Relaxed structures from a DFT study of an adlayer of atomic N on Al-terminated NiAl(100)

They can include metastable forms and reference structures, such as a clean host or a free molecule. Learned potentials proposed many of the starting structures, and made any amorphous part.

A slab (Al48N8Ni36), relaxed in rev-vdW-DF2 with the first 48 atoms held:
92
Lattice="10.3862 0 0 -3.9947 9.5872 0 0 0 22.5" pbc="T T F"
Al 1.997 0.4 6
Al 5.992 1.198 6
Al -0.399 1.997 6
Al 3.595 2.796 6
Al 7.59 3.595 6
Al 1.198 4.394 6
Al 5.193 5.193 6
Al -1.198 5.992 6
Al 2.796 6.791 6
Al 6.791 7.59 6
Al 0.399 8.389 6
Al 4.394 9.188 6
Ni 0 0 7.44
Ni 3.995 0.799 7.44
Ni 7.989 1.598 7.44
Ni 1.598 2.397 7.44
Ni 5.593 3.196 7.44
Ni -0.799 3.995 7.44
Ni 3.196 4.794 7.44
Ni 7.19 5.593 7.44
Ni 0.799 6.392 7.44
Ni 4.794 7.19 7.44
Ni -1.598 7.989 7.44
Ni 2.397 8.788 7.44
Al 1.997 0.4 8.881
Al 5.992 1.198 8.881
Al -0.399 1.997 8.881
Al 3.595 2.796 8.881
Al 7.59 3.595 8.881
Al 1.198 4.394 8.881
Al 5.193 5.193 8.881
Al -1.198 5.992 8.881
Al 2.796 6.791 8.881
Al 6.791 7.59 8.881
Al 0.399 8.389 8.881
Al 4.394 9.188 8.881
Ni 0 0 10.321
Ni 3.995 0.799 10.321
Ni 7.989 1.598 10.321
Ni 1.598 2.397 10.321
Ni 5.593 3.196 10.321
Ni -0.799 3.995 10.321
Ni 3.196 4.794 10.321
Ni 7.19 5.593 10.321
Ni 0.799 6.392 10.321
Ni 4.794 7.19 10.321
Ni -1.598 7.989 10.321
Ni 2.397 8.788 10.321
Al 7.587 3.611 11.676
Al 5.176 5.233 11.728
Al -1.215 5.999 11.67
Al 6.745 7.592 11.734
Al 2.044 0.431 11.785
Al 5.968 1.151 11.762
Al -0.327 2.02 11.757
Al 3.578 2.727 11.784
Al 1.204 4.319 11.751
Al 2.803 6.831 11.752
Al 0.436 8.431 11.764
Al 4.363 9.163 11.76
Ni 0.01 0.018 13.046
Ni 8.023 1.636 12.98
Ni 5.628 3.223 12.983
Ni -0.888 4.079 13.017
Ni 3.183 4.765 13.019
Ni 0.782 6.347 12.976
Ni -1.607 7.945 12.989
Ni 7.174 5.603 13.062
Ni 4.749 7.181 13.297
Ni 4.041 0.763 13.453
Ni 2.416 8.81 13.47
Ni 1.72 2.269 13.558
Al 6.163 1.372 14.65
Al 0.318 8.191 14.648
Al -0.449 2.176 14.681
Al 3.73 2.959 14.727
Al 1.158 4.425 14.729
Al 2.74 6.627 14.678
Al 4.52 9.35 14.702
Al 1.823 0.176 14.768
Al 5.272 5.145 14.759
Al 6.879 7.457 14.771
Al 7.62 3.655 14.94
Al -1.196 5.961 14.933
N 0.817 6.346 15.046
N 8.075 1.668 15.059
N 5.665 3.2 15.053
N -0.809 4.058 15.077
N 3.301 4.826 15.122
N -1.554 7.909 15.056
N 6.365 9.277 15.146
N 7.193 5.576 15.18

A slab (Al48N10Ni36), relaxed in rev-vdW-DF2 with the first 48 atoms held:
94
Lattice="10.3862 0 0 -3.9947 9.5872 0 0 0 22.5" pbc="T T F"
Al 1.997 0.4 6
Al 5.992 1.198 6
Al -0.399 1.997 6
Al 3.595 2.796 6
Al 7.59 3.595 6
Al 1.198 4.394 6
Al 5.193 5.193 6
Al -1.198 5.992 6
Al 2.796 6.791 6
Al 6.791 7.59 6
Al 0.399 8.389 6
Al 4.394 9.188 6
Ni 0 0 7.44
Ni 3.995 0.799 7.44
Ni 7.989 1.598 7.44
Ni 1.598 2.397 7.44
Ni 5.593 3.196 7.44
Ni -0.799 3.995 7.44
Ni 3.196 4.794 7.44
Ni 7.19 5.593 7.44
Ni 0.799 6.392 7.44
Ni 4.794 7.19 7.44
Ni -1.598 7.989 7.44
Ni 2.397 8.788 7.44
Al 1.997 0.4 8.881
Al 5.992 1.198 8.881
Al -0.399 1.997 8.881
Al 3.595 2.796 8.881
Al 7.59 3.595 8.881
Al 1.198 4.394 8.881
Al 5.193 5.193 8.881
Al -1.198 5.992 8.881
Al 2.796 6.791 8.881
Al 6.791 7.59 8.881
Al 0.399 8.389 8.881
Al 4.394 9.188 8.881
Ni 0 0 10.321
Ni 3.995 0.799 10.321
Ni 7.989 1.598 10.321
Ni 1.598 2.397 10.321
Ni 5.593 3.196 10.321
Ni -0.799 3.995 10.321
Ni 3.196 4.794 10.321
Ni 7.19 5.593 10.321
Ni 0.799 6.392 10.321
Ni 4.794 7.19 10.321
Ni -1.598 7.989 10.321
Ni 2.397 8.788 10.321
Al 5.992 1.198 11.693
Al 7.59 3.595 11.672
Al -1.198 5.992 11.693
Al 0.4 8.389 11.672
Al 1.963 0.423 11.769
Al -0.365 1.974 11.768
Al 3.562 2.819 11.773
Al 1.233 4.371 11.774
Al 5.159 5.216 11.769
Al 2.831 6.768 11.768
Al 6.757 7.613 11.773
Al 4.429 9.165 11.774
Ni 4.017 0.755 13.031
Ni 7.966 1.642 13.031
Ni 5.642 3.192 13.031
Ni -0.85 3.998 13.031
Ni 7.213 5.549 13.031
Ni 0.776 6.436 13.031
Ni -1.548 7.986 13.031
Ni 2.346 8.791 13.031
Ni 1.656 2.484 13.397
Ni 3.137 4.706 13.398
Ni 4.852 7.278 13.397
Ni 6.333 9.5 13.398
Al 3.776 2.675 14.637
Al 1.016 4.516 14.638
Al 6.972 7.469 14.637
Al 4.211 9.31 14.638
Al 2.268 0.218 14.785
N 0.799 1.199 14.812
Al -0.671 2.179 14.784
Al 5.464 5.012 14.785
N 3.995 5.993 14.812
Al 2.525 6.973 14.783
Al 7.59 3.595 14.857
Al 0.399 8.389 14.857
Al 5.991 1.199 14.956
Al -1.199 5.993 14.956
N 4.049 0.787 15.133
N 7.933 1.611 15.132
N 5.625 3.15 15.133
N -0.832 4.042 15.132
N 7.245 5.581 15.133
N 0.743 6.404 15.132
N -1.566 7.943 15.133
N 2.363 8.835 15.132

A slab (Al48N10Ni36), relaxed in rev-vdW-DF2 with the first 48 atoms held:
94
Lattice="10.3862 0 0 -3.9947 9.5872 0 0 0 22.5" pbc="T T F"
Al 1.997 0.4 6
Al 5.992 1.198 6
Al -0.399 1.997 6
Al 3.595 2.796 6
Al 7.59 3.595 6
Al 1.198 4.394 6
Al 5.193 5.193 6
Al -1.198 5.992 6
Al 2.796 6.791 6
Al 6.791 7.59 6
Al 0.399 8.389 6
Al 4.394 9.188 6
Ni 0 0 7.44
Ni 3.995 0.799 7.44
Ni 7.989 1.598 7.44
Ni 1.598 2.397 7.44
Ni 5.593 3.196 7.44
Ni -0.799 3.995 7.44
Ni 3.196 4.794 7.44
Ni 7.19 5.593 7.44
Ni 0.799 6.392 7.44
Ni 4.794 7.19 7.44
Ni -1.598 7.989 7.44
Ni 2.397 8.788 7.44
Al 1.997 0.4 8.881
Al 5.992 1.198 8.881
Al -0.399 1.997 8.881
Al 3.595 2.796 8.881
Al 7.59 3.595 8.881
Al 1.198 4.394 8.881
Al 5.193 5.193 8.881
Al -1.198 5.992 8.881
Al 2.796 6.791 8.881
Al 6.791 7.59 8.881
Al 0.399 8.389 8.881
Al 4.394 9.188 8.881
Ni 0 0 10.321
Ni 3.995 0.799 10.321
Ni 7.989 1.598 10.321
Ni 1.598 2.397 10.321
Ni 5.593 3.196 10.321
Ni -0.799 3.995 10.321
Ni 3.196 4.794 10.321
Ni 7.19 5.593 10.321
Ni 0.799 6.392 10.321
Ni 4.794 7.19 10.321
Ni -1.598 7.989 10.321
Ni 2.397 8.788 10.321
Al 5.993 1.198 11.697
Al 3.567 2.791 11.744
Al 7.599 3.589 11.698
Al 1.204 4.365 11.744
Al 5.187 5.197 11.716
Al -1.199 5.992 11.697
Al 2.802 6.786 11.716
Al 6.784 7.619 11.745
Al 0.39 8.395 11.698
Al 4.424 9.193 11.745
Al 1.965 0.421 11.764
Al -0.367 1.976 11.764
Ni 4.022 0.803 13.043
Ni 7.964 1.594 13.044
Ni 5.616 3.2 13.031
Ni -0.806 4.021 13.043
Ni 7.194 5.57 13.03
Ni 0.794 6.414 13.031
Ni -1.591 7.965 13.044
Ni 2.375 8.783 13.03
Ni 3.192 4.788 13.071
Ni 4.794 7.191 13.069
Ni 0.013 0.019 13.396
Ni 1.587 2.381 13.391
Al 2.165 0.289 14.691
Al -0.566 2.109 14.691
Al 3.69 2.837 14.77
Al 1.199 4.497 14.77
Al 6.79 7.49 14.769
Al 4.302 9.149 14.769
Al 5.993 1.2 14.91
Al 7.549 3.625 14.889
Al 5.186 5.199 14.936
Al -1.198 5.994 14.91
Al 2.804 6.786 14.936
Al 0.443 8.362 14.889
N 4.025 0.811 15.094
N 7.96 1.589 15.094
N 5.611 3.209 15.059
N -0.799 4.027 15.094
N 3.194 4.791 15.134
N 7.187 5.574 15.058
N 0.804 6.414 15.058
N 4.794 7.191 15.131
N -1.595 7.959 15.094
N 2.38 8.778 15.058

A slab (Al48N10Ni36), relaxed in rev-vdW-DF2 with the first 48 atoms held:
94
Lattice="10.3862 0 0 -3.9947 9.5872 0 0 0 22.5" pbc="T T F"
Al 1.997 0.4 6
Al 5.992 1.198 6
Al -0.399 1.997 6
Al 3.595 2.796 6
Al 7.59 3.595 6
Al 1.198 4.394 6
Al 5.193 5.193 6
Al -1.198 5.992 6
Al 2.796 6.791 6
Al 6.791 7.59 6
Al 0.399 8.389 6
Al 4.394 9.188 6
Ni 0 0 7.44
Ni 3.995 0.799 7.44
Ni 7.989 1.598 7.44
Ni 1.598 2.397 7.44
Ni 5.593 3.196 7.44
Ni -0.799 3.995 7.44
Ni 3.196 4.794 7.44
Ni 7.19 5.593 7.44
Ni 0.799 6.392 7.44
Ni 4.794 7.19 7.44
Ni -1.598 7.989 7.44
Ni 2.397 8.788 7.44
Al 1.997 0.4 8.881
Al 5.992 1.198 8.881
Al -0.399 1.997 8.881
Al 3.595 2.796 8.881
Al 7.59 3.595 8.881
Al 1.198 4.394 8.881
Al 5.193 5.193 8.881
Al -1.198 5.992 8.881
Al 2.796 6.791 8.881
Al 6.791 7.59 8.881
Al 0.399 8.389 8.881
Al 4.394 9.188 8.881
Ni 0 0 10.321
Ni 3.995 0.799 10.321
Ni 7.989 1.598 10.321
Ni 1.598 2.397 10.321
Ni 5.593 3.196 10.321
Ni -0.799 3.995 10.321
Ni 3.196 4.794 10.321
Ni 7.19 5.593 10.321
Ni 0.799 6.392 10.321
Ni 4.794 7.19 10.321
Ni -1.598 7.989 10.321
Ni 2.397 8.788 10.321
Al 5.988 1.201 11.685
Al 7.594 3.592 11.685
Al -1.194 5.99 11.685
Al 0.396 8.391 11.685
Al 1.963 0.415 11.773
Al -0.373 1.971 11.772
Al 3.568 2.822 11.773
Al 1.232 4.38 11.772
Al 5.162 5.221 11.764
Al 2.834 6.772 11.764
Al 6.753 7.608 11.764
Al 4.426 9.159 11.765
Ni 7.966 1.635 13.037
Ni 5.614 3.159 13.037
Ni 7.236 5.562 13.006
Ni 0.755 6.398 13.036
Ni -1.555 7.984 13.037
Ni 2.351 8.818 13.006
Ni 4.015 0.786 13.063
Ni -0.821 4.009 13.063
Ni 1.596 2.399 13.241
Ni 3.286 4.928 13.396
Ni 4.793 7.191 13.437
Ni 6.301 9.45 13.399
Al 5.367 5.114 14.653
Al 2.656 6.923 14.654
Al 6.931 7.459 14.653
Al 4.218 9.267 14.655
Al 2.266 0.21 14.789
N 0.742 1.115 14.803
Al -0.679 2.174 14.787
Al 3.874 2.621 14.79
N 2.453 3.681 14.805
Al 0.929 4.585 14.788
Al 6.029 1.17 14.902
Al 7.551 3.624 14.904
Al -1.24 6.017 14.902
Al 0.44 8.365 14.903
N 7.933 1.592 15.128
N 5.647 3.204 15.129
N 7.211 5.579 15.092
N 0.784 6.446 15.127
N -1.583 7.936 15.13
N 2.374 8.803 15.093
N 4.066 0.751 15.174
N -0.872 4.044 15.174

A slab (Al48N10Ni36), relaxed in rev-vdW-DF2 with the first 48 atoms held:
94
Lattice="10.3862 0 0 -3.9947 9.5872 0 0 0 22.5" pbc="T T F"
Al 1.997 0.4 6
Al 5.992 1.198 6
Al -0.399 1.997 6
Al 3.595 2.796 6
Al 7.59 3.595 6
Al 1.198 4.394 6
Al 5.193 5.193 6
Al -1.198 5.992 6
Al 2.796 6.791 6
Al 6.791 7.59 6
Al 0.399 8.389 6
Al 4.394 9.188 6
Ni 0 0 7.44
Ni 3.995 0.799 7.44
Ni 7.989 1.598 7.44
Ni 1.598 2.397 7.44
Ni 5.593 3.196 7.44
Ni -0.799 3.995 7.44
Ni 3.196 4.794 7.44
Ni 7.19 5.593 7.44
Ni 0.799 6.392 7.44
Ni 4.794 7.19 7.44
Ni -1.598 7.989 7.44
Ni 2.397 8.788 7.44
Al 1.997 0.4 8.881
Al 5.992 1.198 8.881
Al -0.399 1.997 8.881
Al 3.595 2.796 8.881
Al 7.59 3.595 8.881
Al 1.198 4.394 8.881
Al 5.193 5.193 8.881
Al -1.198 5.992 8.881
Al 2.796 6.791 8.881
Al 6.791 7.59 8.881
Al 0.399 8.389 8.881
Al 4.394 9.188 8.881
Ni 0 0 10.321
Ni 3.995 0.799 10.321
Ni 7.989 1.598 10.321
Ni 1.598 2.397 10.321
Ni 5.593 3.196 10.321
Ni -0.799 3.995 10.321
Ni 3.196 4.794 10.321
Ni 7.19 5.593 10.321
Ni 0.799 6.392 10.321
Ni 4.794 7.19 10.321
Ni -1.598 7.989 10.321
Ni 2.397 8.788 10.321
Al 5.967 1.187 11.747
Al -0.353 2.01 11.746
Al 7.601 3.609 11.702
Al 1.205 4.347 11.746
Al 5.191 5.208 11.707
Al -1.207 5.976 11.702
Al 2.786 6.825 11.734
Al 6.776 7.586 11.707
Al 0.4 8.416 11.747
Al 4.359 9.184 11.735
Al 2.046 0.432 11.775
Al 3.584 2.739 11.775
Ni 7.99 1.621 13.026
Ni 5.647 3.223 13.038
Ni 3.203 4.793 12.998
Ni 0.778 6.382 13.026
Ni -1.602 7.929 13.038
Ni -3.991 9.581 12.998
Ni -0.822 4.01 13.051
Ni 7.164 5.61 13.071
Ni 4.777 7.201 13.085
Ni 2.406 8.783 13.283
Ni 3.972 0.814 13.409
Ni 1.625 2.378 13.434
Al 1.876 0.234 14.652
Al 3.701 2.971 14.652
Al 2.844 6.638 14.734
Al 4.553 9.203 14.734
Al 6.204 1.468 14.806
Al -0.466 2.046 14.77
Al 1.127 4.438 14.77
Al 0.232 8.09 14.807
N 1.316 9.509 14.85
Al 7.594 3.704 14.881
Al 5.202 5.232 14.937
Al -1.298 5.947 14.88
Al 6.758 7.567 14.938
N 8.063 1.542 15.096
N 5.642 3.254 15.129
N -0.875 4.046 15.133
N 3.249 4.779 15.067
N 7.118 5.641 15.114
N 0.879 6.345 15.096
N -1.633 7.921 15.13
N -3.961 9.543 15.067
N 4.707 7.248 15.151

A slab (Al48N12Ni36), relaxed in rev-vdW-DF2 with the first 48 atoms held:
96
Lattice="10.3862 0 0 -3.9947 9.5872 0 0 0 22.5" pbc="T T F"
Al 1.997 0.4 6
Al 5.992 1.198 6
Al -0.399 1.997 6
Al 3.595 2.796 6
Al 7.59 3.595 6
Al 1.198 4.394 6
Al 5.193 5.193 6
Al -1.198 5.992 6
Al 2.796 6.791 6
Al 6.791 7.59 6
Al 0.399 8.389 6
Al 4.394 9.188 6
Ni 0 0 7.44
Ni 3.995 0.799 7.44
Ni 7.989 1.598 7.44
Ni 1.598 2.397 7.44
Ni 5.593 3.196 7.44
Ni -0.799 3.995 7.44
Ni 3.196 4.794 7.44
Ni 7.19 5.593 7.44
Ni 0.799 6.392 7.44
Ni 4.794 7.19 7.44
Ni -1.598 7.989 7.44
Ni 2.397 8.788 7.44
Al 1.997 0.4 8.881
Al 5.992 1.198 8.881
Al -0.399 1.997 8.881
Al 3.595 2.796 8.881
Al 7.59 3.595 8.881
Al 1.198 4.394 8.881
Al 5.193 5.193 8.881
Al -1.198 5.992 8.881
Al 2.796 6.791 8.881
Al 6.791 7.59 8.881
Al 0.399 8.389 8.881
Al 4.394 9.188 8.881
Ni 0 0 10.321
Ni 3.995 0.799 10.321
Ni 7.989 1.598 10.321
Ni 1.598 2.397 10.321
Ni 5.593 3.196 10.321
Ni -0.799 3.995 10.321
Ni 3.196 4.794 10.321
Ni 7.19 5.593 10.321
Ni 0.799 6.392 10.321
Ni 4.794 7.19 10.321
Ni -1.598 7.989 10.321
Ni 2.397 8.788 10.321
Al 1.986 0.382 11.711
Al 6.016 1.226 11.72
Al -0.419 1.987 11.744
Al 3.584 2.779 11.711
Al 7.614 3.623 11.72
Al 1.179 4.383 11.744
Al 5.182 5.176 11.712
Al -1.174 6.02 11.72
Al 2.777 6.78 11.744
Al 6.78 7.573 11.712
Al 0.424 8.416 11.72
Al 4.374 9.177 11.744
Ni 4.024 0.854 13.065
Ni 8.001 1.667 13.077
Ni 1.535 2.265 13.079
Ni 5.622 3.251 13.065
Ni -0.788 4.063 13.077
Ni 3.133 4.662 13.079
Ni 7.22 5.648 13.065
Ni 0.81 6.46 13.078
Ni 4.731 7.059 13.079
Ni -1.568 8.045 13.065
Ni 2.408 8.857 13.077
Ni 6.329 9.456 13.079
Al 2.299 0.518 14.863
Al 3.897 2.915 14.863
Al 5.495 5.311 14.863
Al 7.093 7.708 14.862
Al 9.707 1.285 15.02
Al 6.192 1.436 14.968
Al 0.919 3.682 15.02
Al 7.79 3.833 14.967
Al 2.517 6.079 15.02
Al -0.998 6.229 14.968
Al 4.114 8.476 15.02
Al 0.6 8.626 14.967
N 4.105 1.05 15.123
N 1.062 1.861 15.142
N 8.007 1.971 15.1
N 5.703 3.447 15.123
N 2.66 4.258 15.142
N -0.782 4.368 15.099
N 7.301 5.844 15.124
N 4.258 6.654 15.142
N 0.816 6.765 15.1
N -1.487 8.241 15.123
N 5.856 9.051 15.142
N 2.414 9.162 15.1

A slab (Al48N12Ni36), relaxed in rev-vdW-DF2 with the first 48 atoms held:
96
Lattice="10.3862 0 0 -3.9947 9.5872 0 0 0 22.5" pbc="T T F"
Al 1.997 0.4 6
Al 5.992 1.198 6
Al -0.399 1.997 6
Al 3.595 2.796 6
Al 7.59 3.595 6
Al 1.198 4.394 6
Al 5.193 5.193 6
Al -1.198 5.992 6
Al 2.796 6.791 6
Al 6.791 7.59 6
Al 0.399 8.389 6
Al 4.394 9.188 6
Ni 0 0 7.44
Ni 3.995 0.799 7.44
Ni 7.989 1.598 7.44
Ni 1.598 2.397 7.44
Ni 5.593 3.196 7.44
Ni -0.799 3.995 7.44
Ni 3.196 4.794 7.44
Ni 7.19 5.593 7.44
Ni 0.799 6.392 7.44
Ni 4.794 7.19 7.44
Ni -1.598 7.989 7.44
Ni 2.397 8.788 7.44
Al 1.997 0.4 8.881
Al 5.992 1.198 8.881
Al -0.399 1.997 8.881
Al 3.595 2.796 8.881
Al 7.59 3.595 8.881
Al 1.198 4.394 8.881
Al 5.193 5.193 8.881
Al -1.198 5.992 8.881
Al 2.796 6.791 8.881
Al 6.791 7.59 8.881
Al 0.399 8.389 8.881
Al 4.394 9.188 8.881
Ni 0 0 10.321
Ni 3.995 0.799 10.321
Ni 7.989 1.598 10.321
Ni 1.598 2.397 10.321
Ni 5.593 3.196 10.321
Ni -0.799 3.995 10.321
Ni 3.196 4.794 10.321
Ni 7.19 5.593 10.321
Ni 0.799 6.392 10.321
Ni 4.794 7.19 10.321
Ni -1.598 7.989 10.321
Ni 2.397 8.788 10.321
Al 1.997 0.4 11.72
Al 5.992 1.198 11.72
Al -0.399 1.997 11.72
Al 3.595 2.796 11.72
Al 7.59 3.595 11.72
Al 1.198 4.394 11.72
Al 5.193 5.193 11.72
Al -1.198 5.992 11.72
Al 2.796 6.791 11.72
Al 6.791 7.59 11.72
Al 0.399 8.389 11.72
Al 4.394 9.188 11.72
Ni 0 0 13.063
Ni 3.995 0.799 13.063
Ni 7.989 1.598 13.063
Ni 1.598 2.397 13.063
Ni 5.592 3.196 13.063
Ni -0.799 3.995 13.063
Ni 3.196 4.794 13.063
Ni 7.19 5.593 13.063
Ni 0.799 6.392 13.063
Ni 4.793 7.19 13.063
Ni -1.598 7.989 13.063
Ni 2.397 8.788 13.063
Al 1.997 0.4 14.905
Al 5.992 1.198 14.905
Al -0.4 1.997 14.905
Al 3.595 2.796 14.905
Al 7.59 3.595 14.905
Al 1.198 4.394 14.905
Al 5.193 5.193 14.905
Al -1.199 5.992 14.905
Al 2.796 6.791 14.905
Al 6.791 7.59 14.905
Al 0.399 8.389 14.905
Al 4.394 9.188 14.905
N 0 0 15.078
N 3.995 0.799 15.078
N 7.989 1.598 15.078
N 1.598 2.397 15.078
N 5.592 3.196 15.078
N -0.799 3.995 15.078
N 3.196 4.793 15.078
N 7.19 5.593 15.078
N 0.799 6.391 15.078
N 4.794 7.19 15.078
N -1.598 7.989 15.078
N 2.397 8.788 15.078

A slab (Al48N13Ni36), relaxed in rev-vdW-DF2 with the first 48 atoms held:
97
Lattice="10.3862 0 0 -3.9947 9.5872 0 0 0 22.5" pbc="T T F"
Al 1.997 0.4 6
Al 5.992 1.198 6
Al -0.399 1.997 6
Al 3.595 2.796 6
Al 7.59 3.595 6
Al 1.198 4.394 6
Al 5.193 5.193 6
Al -1.198 5.992 6
Al 2.796 6.791 6
Al 6.791 7.59 6
Al 0.399 8.389 6
Al 4.394 9.188 6
Ni 0 0 7.44
Ni 3.995 0.799 7.44
Ni 7.989 1.598 7.44
Ni 1.598 2.397 7.44
Ni 5.593 3.196 7.44
Ni -0.799 3.995 7.44
Ni 3.196 4.794 7.44
Ni 7.19 5.593 7.44
Ni 0.799 6.392 7.44
Ni 4.794 7.19 7.44
Ni -1.598 7.989 7.44
Ni 2.397 8.788 7.44
Al 1.997 0.4 8.881
Al 5.992 1.198 8.881
Al -0.399 1.997 8.881
Al 3.595 2.796 8.881
Al 7.59 3.595 8.881
Al 1.198 4.394 8.881
Al 5.193 5.193 8.881
Al -1.198 5.992 8.881
Al 2.796 6.791 8.881
Al 6.791 7.59 8.881
Al 0.399 8.389 8.881
Al 4.394 9.188 8.881
Ni 0 0 10.321
Ni 3.995 0.799 10.321
Ni 7.989 1.598 10.321
Ni 1.598 2.397 10.321
Ni 5.593 3.196 10.321
Ni -0.799 3.995 10.321
Ni 3.196 4.794 10.321
Ni 7.19 5.593 10.321
Ni 0.799 6.392 10.321
Ni 4.794 7.19 10.321
Ni -1.598 7.989 10.321
Ni 2.397 8.788 10.321
Al 6.04 1.218 11.736
Al 3.665 2.771 11.66
Al 1.138 4.46 11.694
Al 5.221 5.168 11.69
Al -1.21 5.989 11.721
Al 2.747 6.802 11.732
Al 6.752 7.583 11.749
Al 0.392 8.425 11.729
Al 4.334 9.178 11.736
Al 2.024 0.39 11.752
Al 7.641 3.584 11.762
Al -0.271 1.863 12.04
Ni 3.207 4.72 12.956
Ni 0.752 6.48 13.047
Ni 4.1 0.855 13.063
Ni 1.788 2.734 13.109
Ni 5.636 3.234 13.085
Ni -0.795 4.029 13.105
Ni 7.18 5.628 13.092
Ni 4.674 7.003 13.091
Ni -1.597 7.926 13.074
Ni 2.373 8.829 13.1
Ni 7.985 1.631 13.162
N 1.138 0.889 13.336
Ni 5.982 9.223 13.352
Al 3.836 2.771 14.811
N 2.377 3.911 14.851
Al 5.394 5.191 14.855
Al 2.279 5.788 14.93
Al -1.108 6.11 14.949
Al 6.131 1.327 15.001
Al 7.718 3.702 15.013
Al 6.986 7.586 15.001
Al 0.397 8.566 14.972
Al 1.97 0.551 15.055
N 3.885 0.939 15.084
N 5.604 3.324 15.142
N -0.87 4.256 15.117
N 0.68 6.682 15.051
N -1.636 8.19 15.116
Al 3.893 8.203 15.121
N 2.251 9.054 15.117
N 7.925 1.844 15.232
N 7.198 5.715 15.157
N 4.006 6.368 15.198
Al 0.674 3.287 15.33
N 5.617 8.779 15.398
Al 9.522 1.004 15.615
N 0.77 1.635 16.042
